Relaxed surfaces of LaGaPt (P-62m)

Miller indices refer to the conventional cell with roughly a = 7.4 Å, c = 4.2 Å. A slab's termination, or an adsorbate's site, needn't be the most stable one. Unless it was free, the lattice is the bulk crystal's, which may come from another functional.

A (11-21) slab (9 Ga, 9 La and 9 Pt atoms), relaxed in RPBE with the first 9 atoms held:
27
Lattice="8.5781 0 0 -1.1875 8.4955 0 0 0 22.7216" pbc="T T F"
Ga 2.342 2.693 10.615
Pt 4.135 4.754 10.709
La 0.167 0.191 11.179
Ga 6.687 5.388 11.455
Ga 4.41 7.369 11.455
La 5.489 2.208 11.872
La 1.427 5.742 11.872
Pt 3.102 0.278 12.107
Pt -0.154 3.11 12.107
Ga 0.296 0.34 7.981
Pt 1.965 2.259 8.187
La 5.554 6.385 8.524
Ga 4.543 3.033 8.574
Ga 2.375 4.919 8.574
La 7.943 3.45 9.024
La 2.317 8.344 9.024
Pt 6.406 0.749 9.223
Pt -0.145 6.448 9.223
Pt 6.232 7.164 13.431
Ga 4.328 4.975 13.53
La 2.2 2.529 13.897
Ga 7.614 1.201 14.287
Ga 0.135 7.707 14.287
La 7.393 4.587 14.614
La 3.52 7.957 14.614
Pt 5.269 2.533 14.663
Pt 1.78 5.569 14.663

A (11-21) slab (9 Ga, 9 La and 9 Pt atoms), relaxed in RPBE with the first 14 atoms held:
27
Lattice="8.5781 0 0 -1.1875 8.4955 0 0 0 22.7216" pbc="T T F"
Ga 0.296 0.34 6.731
Pt 1.965 2.259 6.937
Ga 4.543 3.033 7.324
Ga 2.375 4.919 7.324
La 5.554 6.385 7.274
La 7.943 3.45 7.774
La 2.317 8.344 7.774
Pt 6.406 0.749 7.973
Pt -0.145 6.448 7.973
Ga 2.342 2.693 9.365
Pt 4.135 4.754 9.459
La 0.167 0.191 9.929
Ga 6.687 5.388 10.205
Ga 4.41 7.369 10.205
La 5.436 2.195 10.475
La 1.421 5.687 10.475
Pt 3.123 0.229 10.848
Pt -0.205 3.124 10.848
Ga 4.307 4.95 12.242
Pt 6.233 7.165 12.171
La 2.188 2.515 12.613
Ga 7.551 1.221 12.954
Ga 0.163 7.648 12.954
Pt 5.239 2.536 13.315
La 7.375 4.582 13.34
Pt 1.786 5.539 13.315
La 3.517 7.938 13.34

A (11-21) slab (9 Ga, 9 La and 9 Pt atoms), relaxed in RPBE with the first 15 atoms held:
27
Lattice="8.5781 0 0 -1.1875 8.4955 0 0 0 22.7216" pbc="T T F"
Pt 5.269 2.533 6.808
Pt 1.78 5.569 6.808
La 7.393 4.587 6.858
La 3.52 7.957 6.858
Ga 7.614 1.201 7.185
Ga 0.135 7.707 7.185
La 2.2 2.529 7.575
Ga 4.328 4.975 7.942
Pt 6.232 7.164 8.041
Pt 3.102 0.278 9.365
Pt -0.154 3.11 9.365
La 5.489 2.208 9.6
La 1.427 5.742 9.6
Ga 6.687 5.388 10.017
Ga 4.41 7.369 10.017
La 0.191 0.219 10.257
Ga 2.378 2.734 10.65
Pt 4.166 4.789 10.703
Pt 6.412 0.751 12.229
Pt -0.144 6.455 12.229
La 7.953 3.462 12.423
La 2.328 8.355 12.423
Ga 4.537 3.05 12.848
Ga 2.393 4.915 12.848
La 5.563 6.395 12.933
Pt 1.972 2.267 13.111
Ga 0.308 0.355 13.431

A (11-21) slab with H added as an adsorbate (9 Ga, 1 H, 9 La and 9 Pt atoms), relaxed in RPBE with the first 15 atoms held:
28
Lattice="8.5781 0 0 -1.1875 8.4955 0 0 0 22.7216" pbc="T T F"
Pt 5.269 2.533 6.808
Pt 1.78 5.569 6.808
La 7.393 4.587 6.858
La 3.52 7.957 6.858
Ga 7.614 1.201 7.185
Ga 0.135 7.707 7.185
La 2.2 2.529 7.575
Ga 4.328 4.975 7.942
Pt 6.232 7.164 8.041
Pt 3.102 0.278 9.365
Pt -0.154 3.11 9.365
La 5.489 2.208 9.6
La 1.427 5.742 9.6
Ga 6.687 5.388 10.017
Ga 4.41 7.369 10.017
La 0.205 0.211 10.252
Ga 2.404 2.691 10.653
Pt 4.143 4.807 10.738
Pt 6.462 0.787 12.196
Pt -0.044 6.471 12.229
La 7.971 3.494 12.397
La 2.367 8.357 12.472
Ga 4.549 3.105 12.839
Ga 2.314 5.037 12.853
La 5.582 6.441 12.968
Pt 2.035 2.355 13.133
Ga 0.366 0.424 13.417
H 3.236 6.366 13.724

A (11-21) slab with H added as an adsorbate (9 Ga, 1 H, 9 La and 9 Pt atoms), relaxed in RPBE with the first 14 atoms held:
28
Lattice="8.5781 0 0 -1.1875 8.4955 0 0 0 22.7216" pbc="T T F"
Ga 0.296 0.34 6.731
Pt 1.965 2.259 6.937
Ga 4.543 3.033 7.324
Ga 2.375 4.919 7.324
La 5.554 6.385 7.274
La 7.943 3.45 7.774
La 2.317 8.344 7.774
Pt 6.406 0.749 7.973
Pt -0.145 6.448 7.973
Ga 2.342 2.693 9.365
Pt 4.135 4.754 9.459
La 0.167 0.191 9.929
Ga 6.687 5.388 10.205
Ga 4.41 7.369 10.205
La 5.422 2.191 10.465
La 1.417 5.686 10.49
Pt 3.116 0.221 10.819
Pt -0.211 3.122 10.845
Ga 4.288 4.913 12.231
Pt 6.261 7.244 12.19
La 2.169 2.414 12.667
Ga 0.228 7.602 12.917
Ga 7.457 1.243 12.955
Pt 5.202 2.578 13.313
La 7.378 4.593 13.332
Pt 1.792 5.45 13.31
La 3.438 7.922 13.319
H 2.148 0.277 14.031

A (11-21) slab with H added as an adsorbate (9 Ga, 1 H, 9 La and 9 Pt atoms), relaxed in RPBE with the first 14 atoms held:
28
Lattice="8.5781 0 0 -1.1875 8.4955 0 0 0 22.7216" pbc="T T F"
Ga 0.296 0.34 6.731
Pt 1.965 2.259 6.937
Ga 4.543 3.033 7.324
Ga 2.375 4.919 7.324
La 5.554 6.385 7.274
La 7.943 3.45 7.774
La 2.317 8.344 7.774
Pt 6.406 0.749 7.973
Pt -0.145 6.448 7.973
Ga 2.342 2.693 9.365
Pt 4.135 4.754 9.459
La 0.167 0.191 9.929
Ga 6.687 5.388 10.205
Ga 4.41 7.369 10.205
La 5.435 2.205 10.497
La 1.432 5.667 10.478
Pt -0.192 3.113 10.799
Pt 3.105 0.213 10.85
Pt 6.225 7.175 12.175
Ga 4.329 4.896 12.261
La 2.163 2.469 12.676
Ga 7.478 1.263 12.904
Ga 0.158 7.567 12.911
La 7.331 4.521 13.345
Pt 1.808 5.475 13.299
Pt 5.114 2.506 13.417
La 3.477 7.932 13.382
H 3.981 1.666 14.485

A (11-21) slab with H added as an adsorbate (9 Ga, 1 H, 9 La and 9 Pt atoms), relaxed in RPBE with the first 15 atoms held:
28
Lattice="8.5781 0 0 -1.1875 8.4955 0 0 0 22.7216" pbc="T T F"
Pt 5.269 2.533 6.808
Pt 1.78 5.569 6.808
La 7.393 4.587 6.858
La 3.52 7.957 6.858
Ga 7.614 1.201 7.185
Ga 0.135 7.707 7.185
La 2.2 2.529 7.575
Ga 4.328 4.975 7.942
Pt 6.232 7.164 8.041
Pt 3.102 0.278 9.365
Pt -0.154 3.11 9.365
La 5.489 2.208 9.6
La 1.427 5.742 9.6
Ga 6.687 5.388 10.017
Ga 4.41 7.369 10.017
La 0.192 0.216 10.253
Ga 2.332 2.681 10.724
Pt 4.176 4.804 10.768
Pt 6.412 0.734 12.229
Pt -0.142 6.445 12.24
La 7.972 3.431 12.408
La 2.301 8.379 12.406
Ga 4.495 3.017 12.773
Ga 2.341 4.886 12.768
La 5.58 6.408 12.942
Pt 1.952 2.254 13.331
Ga 0.287 0.318 13.423
H 1.878 2.199 14.95
